Relaxed surfaces of CdS2Ta3P2 (P-62m)

Miller indices refer to the conventional cell with roughly a = 5.8 Å, c = 15.2 Å. A slab's termination, or an adsorbate's site, needn't be the most stable one. Unless it was free, the lattice is the bulk crystal's, which may come from another functional.

A (0001) slab (3 Cd, 6 P, 6 S and 9 Ta atoms), relaxed in r2SCAN with the first 9 atoms held:
24
Lattice="5.7534 0 0 -2.8767 4.9826 0 0 0 27.3692" pbc="T T F"
Ta 0 0 11.745
Ta 2.877 1.661 11.743
Ta 0 3.322 11.743
P 1.918 0 13.401
P -0.959 1.661 13.401
P 1.918 3.322 13.401
Ta 0 0 15.051
Ta 2.877 1.661 15.051
Ta 0 3.322 15.051
Cd 2.499 0 7.48
Cd -1.25 2.165 7.48
Cd 1.627 2.818 7.48
S 1.921 0 10.177
S -0.96 1.664 10.177
S 1.916 3.319 10.177
P 1.919 0 16.695
P -0.96 1.662 16.695
P 1.917 3.32 16.695
Ta 0 0 18.384
Ta 2.877 1.661 18.388
Ta 0 3.322 18.388
S 1.915 0 19.93
S -0.958 1.659 19.93
S 1.919 3.324 19.93

A (11-21) slab (12 Cd, 24 P, 24 S and 36 Ta atoms), relaxed in r2SCAN with the first 37 atoms held:
96
Lattice="9.9651 0 0 4.9826 15.4712 0 0 0 26.6729" pbc="T T F"
S 1.658 1.793 11.109
S 4.983 1.794 11.104
S 8.308 1.793 11.109
Cd 9.965 14.458 11.245
P 1.661 4.956 11.706
P 4.983 4.956 11.706
P 8.304 4.956 11.706
Ta 3.322 3.148 12.34
Ta 6.643 3.148 12.34
Ta 9.965 3.151 12.34
P 4.983 8.198 12.319
P 8.304 8.198 12.319
P 11.626 8.198 12.319
S 4.983 11.361 12.914
S 8.308 11.36 12.92
S 11.623 11.36 12.92
Ta 3.322 6.398 12.955
Ta 6.643 6.398 12.955
Ta 9.965 6.398 12.955
Cd 7.735 14.106 13.103
Cd 12.195 14.106 13.103
Ta 3.322 9.649 13.57
Ta 6.643 9.649 13.57
Ta 9.965 9.646 13.569
S 3.325 1.258 13.936
S 6.64 1.258 13.936
S 9.965 1.259 13.93
Cd 4.983 13.923 14.071
P 3.322 4.421 14.532
P 6.644 4.421 14.532
P 9.965 4.421 14.532
P 3.322 7.663 15.146
P 6.644 7.663 15.146
P 9.965 7.663 15.146
Ta 1.661 2.613 15.166
Ta 4.983 2.616 15.167
Ta 8.304 2.613 15.166
S 3.345 2.599 8.033
S 9.965 2.509 8.095
S 6.642 2.4 8.26
Cd 3.425 0.298 8.877
P 3.325 5.519 8.876
P 6.648 5.543 8.871
P 9.96 5.492 8.879
Cd 10.039 0.309 9.188
Ta 1.671 3.732 9.504
Ta 5.026 3.715 9.488
Ta 8.264 3.691 9.505
P 3.315 8.702 9.487
P 6.649 8.707 9.501
P 9.97 8.727 9.469
S 6.664 11.677 9.794
S 13.279 11.737 9.822
Ta 11.623 6.931 10.149
S 9.992 11.902 10.062
Ta 4.982 6.927 10.16
Ta 8.313 6.929 10.151
Cd 6.956 14.055 10.423
Ta 4.968 10.133 10.715
Ta 8.349 10.171 10.74
Ta 11.608 10.177 10.75
Cd 13.922 13.89 10.93
Cd 10.01 13.553 15.123
Ta 4.979 5.869 15.75
Ta 8.302 5.85 15.783
Ta 11.631 5.871 15.764
S 6.654 10.794 15.803
S 9.972 10.786 15.807
S 13.286 10.768 15.795
Cd 7.187 13.462 15.793
Cd 12.775 13.819 15.939
Ta 4.989 9.083 16.463
Ta 8.31 9.08 16.492
Ta 11.618 9.071 16.473
S 1.623 0.607 16.887
S 5.039 0.641 16.873
S 8.303 0.78 17.034
P 1.736 3.942 17.321
P 4.907 3.937 17.296
P 8.303 3.908 17.288
Ta 3.32 2.109 17.661
Ta 6.559 2.276 17.886
Ta 10.054 2.263 17.859
P 5.041 7.056 17.913
P 11.596 7.07 17.939
P 8.272 6.983 18.052
Cd 12.882 12.504 18.327
Ta 6.58 5.221 18.482
Ta 10.006 5.258 18.466
Ta 3.342 5.417 18.541
S 8.287 10.357 18.746
S 4.909 10.246 18.793
S 11.69 10.149 18.949
Ta 6.642 8.597 18.97
Ta 9.876 8.574 18.966
Ta 3.388 8.335 19.132

A (10-10) slab (9 Cd, 18 P, 18 S and 27 Ta atoms), relaxed in r2SCAN with the first 24 atoms held:
72
Lattice="5.7534 0 0 0 15.2014 0 0 0 28.1901" pbc="T T F"
S 1.92 2.732 12.433
Ta 0 4.293 12.436
P 1.918 5.951 12.436
Ta 0 7.601 12.436
P 1.918 9.251 12.436
Ta 0 10.909 12.436
S 1.92 12.469 12.433
Cd 1.589 0 13.005
Cd 4.466 0 13.528
S 4.796 2.732 14.1
Ta 2.877 4.293 14.097
P 4.794 5.951 14.097
Ta 2.877 7.601 14.097
P 4.794 9.251 14.097
Ta 2.877 10.909 14.097
S 4.796 12.469 14.1
Cd 2.575 0 15.758
S 1.914 2.732 15.758
Ta 0 4.295 15.758
P 1.918 5.951 15.758
Ta 0 7.601 15.758
P 1.918 9.251 15.758
Ta 0 10.906 15.758
S 1.914 12.469 15.758
S 4.776 2.515 7.326
P 4.865 5.908 7.267
P 4.865 9.294 7.267
S 4.776 12.686 7.326
Ta 3.169 4.19 7.826
Ta 3.162 7.601 7.83
Ta 3.169 11.012 7.826
Cd 4.602 0 8.216
S 1.847 2.649 9.107
Ta 5.698 4.236 9.089
P 1.848 5.92 9.077
Ta 5.687 7.601 9.074
P 1.848 9.281 9.077
Ta 5.698 10.965 9.089
S 1.847 12.553 9.107
Cd 2.329 0 10.133
S 4.801 2.737 10.806
Ta 2.877 4.276 10.756
P 4.799 5.945 10.783
Ta 2.867 7.601 10.75
P 4.799 9.256 10.783
Ta 2.877 10.925 10.756
S 4.801 12.465 10.806
Cd 5.282 0 10.902
Cd 5.34 0 16.533
S 4.788 2.728 17.381
Ta 2.875 4.279 17.433
P 4.795 5.947 17.404
Ta 2.863 7.601 17.442
P 4.795 9.254 17.404
Ta 2.875 10.922 17.433
S 4.788 12.473 17.381
Cd 1.778 0 18.459
S 1.835 2.673 19.093
Ta 5.68 4.244 19.091
P 1.846 5.919 19.114
Ta 5.686 7.601 19.115
P 1.846 9.283 19.114
Ta 5.68 10.957 19.091
S 1.835 12.528 19.093
Cd 4.594 0 19.48
Ta 3.178 4.191 20.384
Ta 3.163 7.601 20.355
Ta 3.178 11.011 20.384
S 4.757 2.511 20.784
S 4.757 12.691 20.784
P 4.869 5.915 20.929
P 4.869 9.287 20.929

A (11-23) slab (15 Cd, 30 P, 30 S and 45 Ta atoms), relaxed in r2SCAN with the first 66 atoms held:
120
Lattice="9.9651 0 0 4.9826 17.4803 0 0 0 30.5549" pbc="T T F"
Cd 7.735 13.855 11.596
Cd 12.195 13.855 11.596
Ta 3.322 0.893 12.333
Ta 6.643 0.893 12.333
Ta 9.965 0.895 12.335
P 1.661 2.808 12.318
P 4.983 2.808 12.318
P 8.304 2.808 12.318
Cd 4.983 13.369 12.453
S 3.325 9.896 13.036
S 6.64 9.896 13.036
S 9.965 9.899 13.032
Ta 4.983 8.064 13.097
Ta 8.304 8.066 13.098
Ta 11.626 8.066 13.098
S 4.983 16.071 13.228
S 8.308 16.068 13.232
S 11.623 16.068 13.232
P 1.661 5.678 13.947
P 4.983 5.677 13.947
P 8.304 5.678 13.947
Ta 3.322 3.769 13.967
Ta 6.643 3.769 13.967
Ta 9.965 3.769 13.967
Cd 7.212 12.435 14.098
Cd 12.718 12.435 14.098
P 3.322 1.388 14.82
P 6.644 1.388 14.82
P 9.965 1.388 14.82
Ta 6.643 16.953 14.835
Ta 9.965 16.955 14.837
Ta 13.287 16.953 14.835
Cd 9.965 11.948 14.955
S 4.983 8.478 15.533
S 8.308 8.476 15.538
S 11.623 8.476 15.538
Ta 3.322 6.646 15.6
Ta 6.643 6.646 15.6
Ta 9.965 6.644 15.599
S 6.64 14.648 15.734
S 13.29 14.648 15.734
S 9.965 14.651 15.729
P 3.322 4.257 16.449
P 6.644 4.257 16.449
P 9.965 4.257 16.449
Ta 1.661 2.349 16.468
Ta 4.983 2.349 16.468
Ta 8.304 2.349 16.468
Cd 7.735 11.015 16.6
Cd 12.195 11.015 16.6
Ta 4.983 15.535 17.338
Ta 8.304 15.532 17.337
Ta 11.626 15.532 17.337
P 6.644 17.448 17.322
P 9.965 17.448 17.322
P 13.287 17.448 17.322
Cd 4.983 10.528 17.457
S 3.325 7.055 18.04
S 6.64 7.055 18.04
S 9.965 7.058 18.035
Ta 1.661 5.226 18.102
Ta 4.983 5.223 18.1
Ta 8.304 5.226 18.102
S 4.983 13.23 18.231
S 8.308 13.228 18.236
S 11.623 13.228 18.236
S 3.316 1.476 8.183
S 6.649 1.476 8.183
S 9.965 1.657 8.152
Cd 4.983 16.528 8.311
Cd 8.27 16.367 8.523
Cd 11.661 16.367 8.523
Ta 1.669 2.341 9.833
Ta 4.983 2.315 9.835
Ta 8.296 2.341 9.833
P 3.33 4.24 9.794
P 6.635 4.24 9.794
P 9.965 4.254 9.832
Cd 9.965 14.498 9.921
S 1.652 0.038 10.708
S 4.983 0.023 10.743
S 8.313 0.038 10.708
P 3.325 7.102 11.427
P 6.64 7.102 11.427
P 9.965 7.102 11.425
Ta 1.67 5.192 11.475
Ta 4.983 5.185 11.479
Ta 8.295 5.192 11.475
Cd 8.331 9.271 18.712
Cd 11.599 9.271 18.712
Ta 3.317 0.95 18.949
Ta 6.648 0.95 18.949
Ta 9.965 0.957 18.918
P 1.668 2.864 18.934
P 4.983 2.865 18.941
P 8.297 2.864 18.934
Ta 6.644 14.289 19.664
Ta 9.965 14.295 19.663
Ta 13.287 14.289 19.664
P 4.983 16.086 19.81
P 8.298 16.087 19.821
P 11.632 16.087 19.821
Ta 9.965 3.819 20.612
S 1.671 5.627 20.563
S 4.983 5.619 20.564
S 8.294 5.627 20.563
Ta 3.332 3.796 20.651
Ta 6.633 3.796 20.651
P 9.965 1.394 21.302
Ta 9.965 17.113 21.34
P 3.294 1.395 21.394
P 6.672 1.395 21.394
Ta 6.625 17.069 21.371
Ta 13.305 17.069 21.371
Ta 4.983 2.572 22.806
Ta 1.515 2.355 22.913
Ta 8.45 2.355 22.913
S 9.965 4.189 23.139
S 3.226 4.084 23.321
S 6.74 4.084 23.321

A (11-22) slab (12 Cd, 24 P, 24 S and 36 Ta atoms), relaxed in r2SCAN with the first 39 atoms held:
96
Lattice="9.9651 0 0 0 16.2537 0 0 0 28.0368" pbc="T T F"
S 0 10.984 12.167
S 3.325 10.982 12.173
S 6.64 10.982 12.173
Ta 1.661 9.184 12.515
Ta 4.983 9.182 12.514
Ta 8.304 9.184 12.515
P 1.661 3.868 12.554
P 4.983 3.868 12.554
P 8.304 3.868 12.554
Cd 2.753 13.655 12.831
Cd 7.212 13.655 12.831
Ta 0 1.981 12.865
Ta 3.322 1.978 12.864
Ta 6.643 1.978 12.864
P 1.661 6.955 13.722
P 4.983 6.954 13.722
P 8.304 6.955 13.722
Cd 0 13.306 13.753
Ta 0 5.072 14.035
Ta 3.322 5.072 14.035
Ta 6.643 5.072 14.035
S 0 16.095 14.102
S 3.325 16.093 14.107
S 6.64 16.093 14.107
S 1.658 9.964 14.863
S 4.983 9.966 14.858
S 8.308 9.964 14.863
P 0 2.85 15.245
P 3.322 2.85 15.244
P 6.644 2.85 15.244
Ta 0 8.163 15.205
Ta 3.322 8.166 15.206
Ta 6.643 8.166 15.206
Cd 2.23 12.636 15.521
Cd 7.735 12.636 15.521
Ta 1.661 0.96 15.554
Ta 4.983 0.963 15.555
Ta 8.304 0.96 15.554
Cd 4.983 12.287 16.443
S 0.004 2.143 8.553
S 3.318 1.957 8.658
S 6.651 1.95 8.705
Cd 9.917 15.935 8.833
Cd 3.033 15.729 9.345
P 3.339 4.91 9.841
P 9.962 4.92 9.852
P 6.636 4.96 9.861
Ta 8.255 3.054 10.139
Ta 5.02 3.008 10.159
Ta 1.68 3.057 10.158
Cd 7.818 14.66 10.256
Cd 0.799 14 10.792
Cd 4.969 14.246 10.936
P 0.003 7.979 11.013
P 3.323 7.981 11.012
P 6.644 7.987 11.015
S 1.648 0.906 11.383
S 4.988 0.884 11.402
S 8.31 0.918 11.377
Ta 1.666 6.096 11.355
Ta 4.981 6.096 11.367
Ta 8.304 6.101 11.366
P 0.008 5.971 16.409
P 3.325 5.961 16.413
P 6.618 5.961 16.41
Ta 1.656 4.084 16.7
Ta 4.981 4.063 16.725
Ta 8.304 4.095 16.681
S 1.707 15.012 16.943
S 8.25 15.046 16.908
S 4.998 15.104 17.143
S 3.326 8.938 17.582
S 6.609 8.895 17.593
S 9.949 8.946 17.583
Cd 8.057 11.126 17.826
P 1.591 1.932 17.907
P 4.993 1.896 17.862
P 8.369 1.939 17.875
Ta 8.298 7.13 17.932
Ta 9.961 0.08 17.961
Ta 1.673 7.15 17.958
Ta 4.946 7.111 17.993
Ta 3.242 0.196 18.187
Ta 6.732 0.2 18.217
P 8.274 4.878 19.019
P 1.66 4.88 19.057
P 4.99 4.827 19.17
Ta 3.301 3.028 19.26
Ta 6.69 3.01 19.267
Ta 9.933 3.142 19.36
Ta 3.277 6.286 20.279
Ta 9.89 6.019 20.437
Ta 6.743 6.197 20.363
S 8.353 7.93 20.376
S 1.549 7.893 20.492
S 5.023 7.917 20.505

A (11-23) slab (15 Cd, 30 P, 30 S and 45 Ta atoms), relaxed in r2SCAN with the first 57 atoms held:
120
Lattice="9.9651 0 0 4.9826 17.4803 0 0 0 29.7806" pbc="T T F"
Ta 4.983 8.064 12.323
Ta 8.304 8.066 12.324
Ta 11.626 8.066 12.324
S 3.325 9.896 12.262
S 6.64 9.896 12.262
S 9.965 9.899 12.257
S 4.983 16.071 12.453
S 8.308 16.068 12.458
S 11.623 16.068 12.458
Ta 3.322 3.769 13.192
Ta 6.643 3.769 13.192
Ta 9.965 3.769 13.192
P 1.661 5.678 13.173
P 4.983 5.677 13.173
P 8.304 5.678 13.173
Cd 7.212 12.435 13.324
Cd 12.718 12.435 13.324
P 3.322 1.388 14.046
P 6.644 1.388 14.046
P 9.965 1.388 14.046
Ta 6.643 16.953 14.061
Ta 9.965 16.955 14.062
Ta 13.287 16.953 14.061
Cd 9.965 11.948 14.181
Ta 3.322 6.646 14.826
Ta 6.643 6.646 14.826
Ta 9.965 6.644 14.824
S 4.983 8.478 14.759
S 8.308 8.476 14.764
S 11.623 8.476 14.764
S 6.64 14.648 14.96
S 13.29 14.648 14.96
S 9.965 14.651 14.955
Ta 1.661 2.349 15.694
Ta 4.983 2.349 15.694
Ta 8.304 2.349 15.694
P 3.322 4.257 15.675
P 6.644 4.257 15.675
P 9.965 4.257 15.675
Cd 7.735 11.015 15.825
Cd 12.195 11.015 15.825
P 6.644 17.448 16.547
P 9.965 17.448 16.547
P 13.287 17.448 16.547
Ta 4.983 15.535 16.564
Ta 8.304 15.532 16.563
Ta 11.626 15.532 16.563
Cd 4.983 10.528 16.682
Ta 1.661 5.226 17.327
Ta 4.983 5.223 17.326
Ta 8.304 5.226 17.327
S 3.325 7.055 17.265
S 6.64 7.055 17.265
S 9.965 7.058 17.261
S 4.983 13.23 17.457
S 8.308 13.228 17.462
S 11.623 13.228 17.462
S 3.321 1.633 7.419
S 6.644 1.633 7.419
S 9.965 1.632 7.417
Ta 1.656 2.387 8.972
Ta 4.983 2.403 8.96
Ta 8.309 2.387 8.972
P 3.319 4.359 9.018
P 6.646 4.359 9.018
P 9.965 4.354 9.024
Cd 9.965 15.099 9.262
Cd 6.476 14.919 9.506
Cd 13.454 14.919 9.506
S 1.665 0.098 9.932
S 4.983 0.127 9.932
S 8.3 0.098 9.932
P 3.326 7.139 10.647
P 6.639 7.139 10.647
P 9.965 7.141 10.645
Ta 1.661 5.224 10.704
Ta 4.983 5.218 10.707
Ta 8.304 5.224 10.704
Cd 8.478 13.559 11.149
Cd 11.452 13.559 11.149
P 1.659 2.834 11.511
P 4.983 2.829 11.508
P 8.306 2.834 11.511
Ta 3.315 0.926 11.58
Ta 6.65 0.926 11.58
Ta 9.965 0.928 11.572
Cd 4.983 13.326 11.627
Ta 9.965 0.956 18.143
Ta 3.316 0.948 18.176
Ta 6.649 0.948 18.176
P 1.667 2.862 18.159
P 4.983 2.862 18.17
P 8.298 2.862 18.159
Cd 2.714 9.455 18.2
Cd 7.251 9.455 18.2
Cd 9.965 9.428 18.8
Ta 6.655 14.283 18.905
Ta 9.965 14.294 18.884
Ta 13.276 14.283 18.905
P 4.983 16.077 19.019
P 8.299 16.087 19.052
P 11.631 16.087 19.052
Ta 9.965 3.824 19.834
S 1.672 5.629 19.788
S 4.983 5.619 19.794
S 8.293 5.629 19.788
Ta 3.332 3.794 19.877
Ta 6.633 3.794 19.877
P 9.965 1.401 20.526
P 3.287 1.388 20.624
P 6.678 1.388 20.624
Ta 6.605 17.064 20.591
Ta 9.965 17.111 20.578
Ta 13.325 17.064 20.591
Ta 4.983 2.569 22.027
Ta 1.513 2.358 22.14
Ta 8.453 2.358 22.14
S 9.965 4.195 22.357
S 3.227 4.081 22.55
S 6.739 4.081 22.55

A (20-21) slab (15 Cd, 30 P, 30 S and 45 Ta atoms), relaxed in r2SCAN with the first 44 atoms held:
120
Lattice="5.7534 0 0 2.8767 30.8083 0 0 0 27.9445" pbc="T T F"
P 1.918 8.054 11.779
Ta 2.877 18.434 11.797
Ta 5.753 9.691 12.047
P 4.795 20.068 12.065
S 1.92 11.231 12.296
Ta 2.877 21.696 12.332
S 4.796 1.353 12.367
Ta 2.877 2.893 12.616
P 4.795 23.324 12.598
P 4.794 4.529 12.884
Ta 2.877 24.958 12.866
S 4.791 26.5 13.119
Ta 2.877 6.158 13.151
S 1.92 16.623 13.18
Cd 1.589 13.835 13.303
P 4.794 7.786 13.418
Ta 5.753 18.163 13.436
Cd 5.451 29.197 13.561
Ta 2.877 9.422 13.686
P 1.918 19.799 13.704
Cd 4.466 13.75 13.819
S 4.796 10.962 13.942
S 1.914 1.085 14.003
Ta 5.753 21.427 13.971
P 7.671 23.056 14.238
Ta 5.753 2.627 14.256
P 1.918 4.261 14.523
Ta 5.753 24.692 14.506
Ta 5.753 5.889 14.79
S 4.796 16.354 14.825
S 7.673 26.232 14.755
P 1.918 7.517 15.057
Ta 2.877 17.894 15.075
Ta 5.753 9.151 15.325
P 4.794 19.531 15.343
S 4.796 0.816 15.639
S 1.914 10.693 15.578
Ta 2.877 21.159 15.61
Cd 7.343 28.836 15.761
Ta 2.877 2.356 15.894
P 4.794 22.787 15.876
Cd 2.575 13.39 16.019
Ta 2.877 24.423 16.145
P 4.794 3.992 16.162
S 1.855 2 7.311
P 1.981 5.303 7.785
S 4.845 17.491 7.925
Ta 5.992 3.543 8.07
P 1.992 8.595 8.298
Ta 6.022 6.863 8.613
P 4.87 20.638 8.615
Cd 3.796 30.688 8.559
S 1.918 11.849 8.828
Ta 3.139 18.88 8.904
Cd 4.381 15.294 8.959
S 4.692 1.801 9.092
Ta 6.028 10.184 9.113
P 4.869 23.881 9.155
Ta 2.798 3.385 9.327
Ta 3.122 22.171 9.414
P 4.701 5.034 9.598
S 4.89 27.052 9.615
Ta 2.797 6.68 9.841
S 1.862 17.096 9.88
Ta 3.153 25.48 9.984
P 4.716 8.322 10.124
Ta 5.711 18.698 10.114
Ta 2.813 9.965 10.364
Cd 2.282 13.949 10.4
P 7.59 20.335 10.418
S 4.737 11.498 10.649
Ta 5.687 21.966 10.668
S 1.926 1.602 10.774
Cd 4.324 29.239 10.835
Ta 5.76 3.14 10.965
P 7.601 23.594 10.956
Cd 5.304 14.083 11.225
Ta 5.722 25.242 11.207
P 1.915 4.784 11.268
Ta 5.741 6.419 11.5
S 7.621 26.838 11.481
S 4.801 16.902 11.558
Cd 8.264 29.533 13.015
Cd 4.451 28.682 16.202
S 4.787 25.971 16.366
Ta 2.865 5.618 16.45
S 1.869 16.072 16.46
P 4.797 7.255 16.679
Cd 5.342 13.559 16.687
Ta 5.699 17.61 16.751
Ta 2.885 8.892 16.984
P 1.85 19.252 17
S 4.794 10.45 17.203
S 1.858 0.485 17.28
Ta 5.69 20.898 17.284
P 7.599 22.557 17.542
Ta 5.702 2.05 17.577
P 1.845 3.691 17.827
Ta 5.682 24.206 17.815
Ta 3.17 17.375 17.999
S 7.584 25.763 18.048
Ta 5.69 5.346 18.101
S 4.811 15.714 18.275
Cd 8.107 28.54 18.329
P 1.86 7.003 18.368
Cd 1.783 12.702 18.546
Ta 3.155 20.711 18.502
Ta 5.665 8.637 18.625
Ta 3.148 1.806 18.806
P 4.876 18.975 18.819
S 1.83 10.14 18.919
Ta 3.175 24.06 19.097
S 4.824 0.165 19.194
Ta 3.164 5.137 19.326
P 4.869 22.263 19.349
P 4.878 3.403 19.622
S 4.726 25.64 19.725
Ta 3.222 8.47 19.96
P 4.891 6.673 20.182
S 4.757 10.043 20.584

A (10-10) slab (9 Cd, 18 P, 18 S and 27 Ta atoms), relaxed in r2SCAN with the first 26 atoms held:
72
Lattice="5.7534 0 0 0 15.2014 0 0 0 29.3248" pbc="T T F"
Cd 1.589 0 11.91
Cd 4.466 0 12.433
S 4.796 2.732 13.005
Ta 2.877 4.293 13.002
P 4.794 5.951 13.001
Ta 2.877 7.601 13.002
P 4.794 9.251 13.001
Ta 2.877 10.909 13.002
S 4.796 12.469 13.005
Cd 2.575 0 14.662
S 1.914 2.732 14.662
Ta 0 4.295 14.662
P 1.918 5.951 14.662
Ta 0 7.601 14.662
P 1.918 9.251 14.662
Ta 0 10.906 14.662
S 1.914 12.469 14.662
S 4.796 2.732 16.32
Ta 2.877 4.293 16.323
P 4.794 5.951 16.323
Ta 2.877 7.601 16.323
P 4.794 9.251 16.323
Ta 2.877 10.909 16.323
S 4.796 12.469 16.32
Cd 4.466 0 16.892
Cd 1.589 0 17.415
P 2.02 5.93 7.822
P 2.02 9.271 7.822
S 1.912 2.561 7.914
S 1.912 12.64 7.914
Ta 0.317 4.218 8.365
Ta 0.303 7.601 8.404
Ta 0.317 10.983 8.365
Cd 2.272 0 9.033
S 4.734 2.702 9.649
P 4.734 5.926 9.647
P 4.734 9.276 9.647
S 4.734 12.5 9.649
Ta 2.816 4.254 9.653
Ta 2.816 7.601 9.651
Ta 2.816 10.947 9.653
Cd 5.151 0 9.78
Ta 0.003 4.284 11.327
Ta 5.747 7.601 11.321
Ta 0.003 10.917 11.327
S 1.916 2.735 11.368
P 1.924 5.948 11.354
P 1.924 9.253 11.354
S 1.916 12.467 11.368
S 1.916 2.735 17.957
Ta 0.003 4.284 17.998
P 1.924 5.948 17.97
Ta 5.747 7.601 18.004
P 1.924 9.253 17.97
Ta 0.003 10.917 17.998
S 1.916 12.467 17.957
Cd 5.151 0 19.545
S 4.734 2.702 19.675
Ta 2.816 4.254 19.672
P 4.734 5.926 19.678
Ta 2.816 7.601 19.673
P 4.734 9.276 19.678
Ta 2.816 10.947 19.672
S 4.734 12.5 19.675
Cd 2.272 0 20.292
Ta 0.303 7.601 20.921
Ta 0.317 4.218 20.96
Ta 0.317 10.983 20.96
S 1.912 2.561 21.411
S 1.912 12.64 21.411
P 2.02 5.93 21.503
P 2.02 9.271 21.503

A (11-20) slab (12 Cd, 24 P, 24 S and 36 Ta atoms), relaxed in r2SCAN with the first 48 atoms held:
96
Lattice="9.9651 0 0 0 15.2014 0 0 0 24.8174" pbc="T T F"
Cd 2.23 0 10.327
Cd 7.735 0 10.327
S 1.658 2.732 10.657
S 4.983 2.732 10.651
S 8.308 2.732 10.657
P 1.661 5.951 10.655
P 4.983 5.951 10.655
P 8.304 5.951 10.655
P 1.661 9.251 10.655
P 4.983 9.251 10.655
P 8.304 9.251 10.655
S 1.658 12.469 10.657
S 4.983 12.469 10.651
S 8.308 12.469 10.657
Cd 4.983 0 11.312
Ta 0 4.295 11.614
Ta 3.322 4.293 11.614
Ta 6.643 4.293 11.614
Ta 0 7.601 11.614
Ta 3.322 7.601 11.614
Ta 6.643 7.601 11.614
Ta 0 10.906 11.614
Ta 3.322 10.909 11.614
Ta 6.643 10.909 11.614
Cd 2.753 0 13.203
Cd 7.212 0 13.203
S 0 2.732 13.528
S 3.325 2.732 13.534
S 6.64 2.732 13.534
P 0 5.951 13.532
P 3.322 5.951 13.532
P 6.644 5.951 13.532
P 0 9.251 13.532
P 3.322 9.251 13.532
P 6.644 9.251 13.532
S 0 12.469 13.528
S 3.325 12.469 13.534
S 6.64 12.469 13.534
Cd 0 0 14.189
Ta 1.661 4.293 14.491
Ta 4.983 4.295 14.491
Ta 8.304 4.293 14.491
Ta 1.661 7.601 14.491
Ta 4.983 7.601 14.491
Ta 8.304 7.601 14.491
Ta 1.661 10.909 14.491
Ta 4.983 10.906 14.491
Ta 8.304 10.909 14.491
S 0 2.719 7.723
S 3.333 2.769 7.651
S 6.632 2.769 7.651
S 3.333 12.433 7.651
S 6.632 12.433 7.651
S 0 12.482 7.723
P 0 5.939 7.786
P 3.32 5.943 7.776
P 6.645 5.943 7.776
P 0 9.263 7.786
P 3.32 9.259 7.776
P 6.645 9.259 7.776
Cd 3.536 0 7.928
Cd 6.429 0 7.928
Cd 0 0 8.458
Ta 1.659 4.246 8.728
Ta 8.306 4.246 8.728
Ta 4.983 4.26 8.716
Ta 1.662 7.601 8.747
Ta 4.983 7.601 8.747
Ta 8.303 7.601 8.747
Ta 4.983 10.942 8.716
Ta 1.659 10.955 8.728
Ta 8.306 10.955 8.728
Cd 4.983 0 15.396
Cd 2.204 0 15.949
Cd 7.761 0 15.949
P 4.983 5.977 16.347
P 4.983 9.224 16.347
P 1.665 6.001 16.383
P 8.301 6.001 16.383
P 1.665 9.2 16.383
P 8.301 9.2 16.383
S 1.706 2.668 16.606
S 4.983 2.749 16.602
S 8.259 2.668 16.606
S 1.706 12.533 16.606
S 4.983 12.452 16.602
S 8.259 12.533 16.606
Ta 0 4.312 17.054
Ta 0 10.889 17.054
Ta 3.316 4.403 17.207
Ta 6.65 4.403 17.207
Ta 0 7.601 17.228
Ta 3.365 7.601 17.234
Ta 6.6 7.601 17.234
Ta 3.316 10.799 17.207
Ta 6.65 10.799 17.207

A (10-11) slab (9 Cd, 18 P, 18 S and 27 Ta atoms), relaxed in r2SCAN with the first 35 atoms held:
72
Lattice="5.7534 0 0 2.8767 15.9971 0 0 0 30.5525" pbc="T T F"
Ta 5.753 5.153 12.12
S 4.791 10.297 12.058
S 4.796 0.009 12.185
P 1.918 6.721 12.634
Ta 2.877 1.493 12.668
Cd 5.451 12.893 12.909
P 4.794 3.068 13.184
Ta 5.753 8.297 13.15
S 1.92 9.781 13.633
Ta 2.877 4.636 13.698
S 4.791 15.489 13.76
Ta 5.753 0.978 14.247
P 4.794 6.204 14.212
Ta 2.877 7.78 14.728
P 1.918 2.551 14.762
Cd 7.343 12.199 15.028
S 4.796 9.261 15.218
Ta 5.753 4.119 15.276
S 7.673 14.973 15.335
Cd 4.466 12.036 15.525
Ta 2.877 0.458 15.824
P 1.918 5.687 15.79
P 4.794 2.034 16.341
Ta 5.753 7.26 16.306
S 1.914 8.745 16.793
Ta 2.877 3.601 16.855
S 4.796 14.454 16.919
P 4.794 5.169 17.368
Ta 2.877 15.938 17.402
Cd 2.575 11.341 17.644
P 1.918 1.516 17.919
Ta 2.877 6.745 17.885
Ta 5.753 3.084 18.433
S 4.796 8.229 18.368
S 7.667 13.938 18.495
S 1.883 1.417 7.356
Ta 6.047 2.813 8.216
P 2 4.631 8.259
S 4.702 0.982 9.007
Ta 6.057 6.042 9.329
P 2.028 7.796 9.283
Ta 2.811 2.497 9.483
Cd 7.428 14.203 9.701
P 4.735 4.075 10.002
Ta 6.053 9.237 10.321
Cd 4.555 13.857 10.322
S 7.705 10.894 10.35
Ta 2.816 5.658 10.515
S 1.908 0.523 10.625
P 4.734 7.24 11.041
Ta 5.744 2.006 11.078
Ta 2.836 8.824 11.546
P 1.92 3.567 11.624
Cd 2.517 12.841 12.252
Cd 5.315 11.4 18.367
P 1.923 4.666 18.932
Ta 5.711 15.396 19.01
P 4.733 0.983 19.518
Ta 5.741 6.231 19.477
S 1.913 7.687 19.949
Ta 2.814 2.571 20.038
Cd 7.469 10.248 20.02
S 4.836 13.297 20.241
Ta 3.191 14.98 20.228
P 4.74 4.152 20.544
Ta 2.823 5.721 21.081
Ta 6.051 2.178 21.226
P 2.029 0.431 21.27
S 4.709 7.26 21.542
P 1.99 3.601 22.283
Ta 6.027 5.431 22.341
S 1.888 6.786 23.213
